Relaxed structures: Sc3Zn4Si2

In Sc3Zn4Si2, every Zn atom was replaced by Cu, Ga or In. Each began in the structure of Sc3Zn4Si2, and the atoms and the lattice relaxed within its symmetry.

Sc3Zn4Si2 (P-62m), relaxed in LDA (GPAW):
{"group": "P-62m", "cell": {"a": 6.342, "c": 3.998}, "sites": [["Sc", "3f", 0, 0.5691, 0], ["Si", "2d", "1/3", "2/3", 0.5], ["Zn", "1a", 0, 0, 0], ["Zn", "3g", 0, 0.2421, 0.5]]}

Sc3Zn4Si2 (P-62m), relaxed in HSE12s (our DFT code):
{"group": "P-62m", "cell": {"a": 6.512, "c": 4.12}, "sites": [["Sc", "3f", 0, 0.5647, 0], ["Si", "2d", "1/3", "2/3", 0.5], ["Zn", "1a", 0, 0, 0], ["Zn", "3g", 0, 0.2431, 0.5]]}

Sc3Zn4Si2 (P-62m), relaxed in vdW-DF-cx (SIESTA):
{"group": "P-62m", "cell": {"a": 6.449, "c": 4.072}, "sites": [["Sc", "3f", 0, 0.5672, 0], ["Si", "2d", "1/3", "2/3", 0.5], ["Zn", "1a", 0, 0, 0], ["Zn", "3g", 0, 0.2406, 0.5]]}

Sc3Cu4Si2 (P-62m), relaxed in LDA (GPAW):
{"group": "P-62m", "cell": {"a": 6.266, "c": 3.868}, "sites": [["Cu", "1a", 0, 0, 0], ["Cu", "3g", 0, 0.2436, 0.5], ["Sc", "3f", 0, 0.5883, 0], ["Si", "2d", "1/3", "2/3", 0.5]]}

Sc3Cu4Si2 (P-62m), relaxed in r2SCAN+SOC (our DFT code):
{"group": "P-62m", "cell": {"a": 6.385, "c": 3.925}, "sites": [["Cu", "1a", 0, 0, 0], ["Cu", "3g", 0, 0.245, 0.5], ["Sc", "3f", 0, 0.5877, 0], ["Si", "2d", "1/3", "2/3", 0.5]]}

Sc3Cu4Si2 (P-62m), relaxed in HSE06 (our DFT code):
{"group": "P-62m", "cell": {"a": 6.461, "c": 3.915}, "sites": [["Cu", "1a", 0, 0, 0], ["Cu", "3g", 0, 0.2486, 0.5], ["Sc", "3f", 0, 0.5855, 0], ["Si", "2d", "1/3", "2/3", 0.5]]}

Sc3Ga4Si2 (P-62m), relaxed in PBEsol (our DFT code):
{"group": "P-62m", "cell": {"a": 6.79, "c": 3.813}, "sites": [["Ga", "1a", 0, 0, 0], ["Ga", "3g", 0, 0.2721, 0.5], ["Sc", "3f", 0, 0.6104, 0], ["Si", "2d", "1/3", "2/3", 0.5]]}

Sc3Ga4Si2 (P-62m), relaxed in LDA (GPAW):
{"group": "P-62m", "cell": {"a": 6.749, "c": 3.769}, "sites": [["Ga", "1a", 0, 0, 0], ["Ga", "3g", 0, 0.2716, 0.5], ["Sc", "3f", 0, 0.6112, 0], ["Si", "2d", "1/3", "2/3", 0.5]]}

Sc3Ga4Si2 (P-62m), relaxed in r2SCAN+SOC (our DFT code):
{"group": "P-62m", "cell": {"a": 6.823, "c": 3.861}, "sites": [["Ga", "1a", 0, 0, 0], ["Ga", "3g", 0, 0.273, 0.5], ["Sc", "3f", 0, 0.6111, 0], ["Si", "2d", "1/3", "2/3", 0.5]]}

Sc3Ga4Si2 (P-62m), relaxed in HSE06 (our DFT code):
{"group": "P-62m", "cell": {"a": 6.836, "c": 3.866}, "sites": [["Ga", "1a", 0, 0, 0], ["Ga", "3g", 0, 0.2719, 0.5], ["Sc", "3f", 0, 0.6101, 0], ["Si", "2d", "1/3", "2/3", 0.5]]}

Sc3In4Si2 (P-62m), relaxed in PBEsol (our DFT code):
{"group": "P-62m", "cell": {"a": 7.319, "c": 3.984}, "sites": [["In", "1a", 0, 0, 0], ["In", "3g", 0, 0.2839, 0.5], ["Sc", "3f", 0, 0.6042, 0], ["Si", "2d", "1/3", "2/3", 0.5]]}

Sc3In4Si2 (P-62m), relaxed in LDA (GPAW):
{"group": "P-62m", "cell": {"a": 7.231, "c": 3.926}, "sites": [["In", "1a", 0, 0, 0], ["In", "3g", 0, 0.2845, 0.5], ["Sc", "3f", 0, 0.6054, 0], ["Si", "2d", "1/3", "2/3", 0.5]]}

Sc3In4Si2 (P-62m), relaxed in r2SCAN+SOC (our DFT code):
{"group": "P-62m", "cell": {"a": 7.362, "c": 4.042}, "sites": [["In", "1a", 0, 0, 0], ["In", "3g", 0, 0.2838, 0.5], ["Sc", "3f", 0, 0.6045, 0], ["Si", "2d", "1/3", "2/3", 0.5]]}

Sc3In4Si2 (P-62m), relaxed in HSE12s (our DFT code):
{"group": "P-62m", "cell": {"a": 7.366, "c": 4.051}, "sites": [["In", "1a", 0, 0, 0], ["In", "3g", 0, 0.2823, 0.5], ["Sc", "3f", 0, 0.6028, 0], ["Si", "2d", "1/3", "2/3", 0.5]]}

Sc3In4Si2 (P-62m), relaxed in HSE06 (our DFT code):
{"group": "P-62m", "cell": {"a": 7.363, "c": 4.042}, "sites": [["In", "1a", 0, 0, 0], ["In", "3g", 0, 0.2832, 0.5], ["Sc", "3f", 0, 0.604, 0], ["Si", "2d", "1/3", "2/3", 0.5]]}

Sc3In4Si2 (P-62m), relaxed in vdW-DF-cx (SIESTA):
{"group": "P-62m", "cell": {"a": 7.371, "c": 4.016}, "sites": [["In", "1a", 0, 0, 0], ["In", "3g", 0, 0.2824, 0.5], ["Sc", "3f", 0, 0.6026, 0], ["Si", "2d", "1/3", "2/3", 0.5]]}

Sc3Cu4Si2 (P-62m), held on the lattice of Sc3Zn4Si2, relaxed in r2SCAN (our DFT code):
{"group": "P-62m", "cell": {"a": 6.461, "c": 4.087}, "sites": [["Cu", "1a", 0, 0, 0], ["Cu", "3g", 0, 0.2431, 0.5], ["Sc", "3f", 0, 0.5858, 0], ["Si", "2d", "1/3", "2/3", 0.5]]}

Sc3Cu4Si2 (P-62m), held on the lattice of Sc3Zn4Si2, relaxed in PBEsol (our DFT code):
{"group": "P-62m", "cell": {"a": 6.416, "c": 4.049}, "sites": [["Cu", "1a", 0, 0, 0], ["Cu", "3g", 0, 0.2424, 0.5], ["Sc", "3f", 0, 0.5858, 0], ["Si", "2d", "1/3", "2/3", 0.5]]}

Sc3Cu4Si2 (P-62m), held on the lattice of Sc3Zn4Si2, relaxed in LDA (GPAW):
{"group": "P-62m", "cell": {"a": 6.341, "c": 3.998}, "sites": [["Cu", "1a", 0, 0, 0], ["Cu", "3g", 0, 0.2417, 0.5], ["Sc", "3f", 0, 0.5871, 0], ["Si", "2d", "1/3", "2/3", 0.5]]}

Sc3Cu4Si2 (P-62m), held on the lattice of Sc3Zn4Si2, relaxed in r2SCAN+SOC (our DFT code):
{"group": "P-62m", "cell": {"a": 6.461, "c": 4.085}, "sites": [["Cu", "1a", 0, 0, 0], ["Cu", "3g", 0, 0.243, 0.5], ["Sc", "3f", 0, 0.5858, 0], ["Si", "2d", "1/3", "2/3", 0.5]]}

Sc3Cu4Si2 (P-62m), held on the lattice of Sc3Zn4Si2, relaxed in HSE06 (our DFT code):
{"group": "P-62m", "cell": {"a": 6.497, "c": 4.109}, "sites": [["Cu", "1a", 0, 0, 0], ["Cu", "3g", 0, 0.2458, 0.5], ["Sc", "3f", 0, 0.5823, 0], ["Si", "2d", "1/3", "2/3", 0.5]]}
